Relaxed point defects in Ba2ErBiO6 (C2/m)

Each is one defect in a periodic cell, named by the atoms that it adds and removes. Nearby atoms may have rearranged, and its site needn't be the most stable one. Unless it was free, the lattice is the bulk crystal's, which may come from another functional.

Rh in place of one Bi atom (Ba12Bi5Er6O36Rh, charge +3, atomic moments summing to 4.4 μB), loosely relaxed in r2SCAN:
60
Lattice="10.4661 0 0.0008 5.2331 -9.0648 0.0004 -3.4364 0 -9.8983" pbc="T T T"
Er 7.021 -6.041 -9.89
O 3.649 -9.042 -8.758
O 3.648 -3.08 -8.756
Ba 3.549 -6.042 -8.661
Ba 8.76 -3.006 -8.668
Ba 3.529 -0.016 -8.677
O 6.24 -7.589 -8.569
O 8.965 -6.055 -8.598
O 6.26 -4.493 -8.556
O 6.192 -1.5 -8.56
O 11.343 -7.414 -8.509
O 0.865 -4.671 -8.523
O 0.981 -1.518 -8.544
Rh 10.506 -6.041 -7.421
Bi 5.273 -3.018 -7.423
Bi 0.04 -0.001 -7.422
O 4.285 -7.591 -6.289
O 9.68 -7.412 -6.32
O 9.668 -4.669 -6.334
O 4.305 -4.495 -6.275
O -0.879 -1.52 -6.285
O 4.332 -1.501 -6.301
O 1.58 -6.029 -6.245
Ba 6.997 -6.041 -6.185
Ba 1.785 -3.003 -6.167
Ba 7.017 -0.015 -6.174
O 6.898 -9.004 -6.088
O 6.897 -3.043 -6.086
Er 3.525 -6.043 -4.954
Er 8.746 -3.016 -4.935
Er 3.514 0 -4.939
O 10.626 -9.057 -3.831
O 5.38 -6.063 -3.832
O 10.626 -3.067 -3.831
Ba 5.255 -9.055 -3.711
O 13.128 -7.569 -3.657
Ba 10.503 -6.038 -3.692
Ba 5.252 -3.03 -3.709
O 7.971 -7.51 -3.617
O 7.947 -4.573 -3.635
O 2.688 -4.512 -3.64
O 2.719 -1.536 -3.622
O 7.976 -1.479 -3.606
Bi 12.225 -9.061 -2.473
Bi 6.991 -6.042 -2.473
Bi 1.757 -3.023 -2.474
O 11.295 -7.572 -1.306
O 6.036 -7.512 -1.312
Ba 3.479 -6.046 -1.254
O 6.011 -4.575 -1.329
O 11.32 -4.514 -1.288
O 0.773 -1.54 -1.34
O 6.031 -1.483 -1.324
Ba 8.731 -9.054 -1.237
Ba 8.726 -3.03 -1.234
O 13.823 -9.017 -1.115
O 8.603 -6.022 -1.114
O 3.357 -3.027 -1.115
Er 5.236 -3.019 -0.008
Er 0.003 -0.003 -0.01
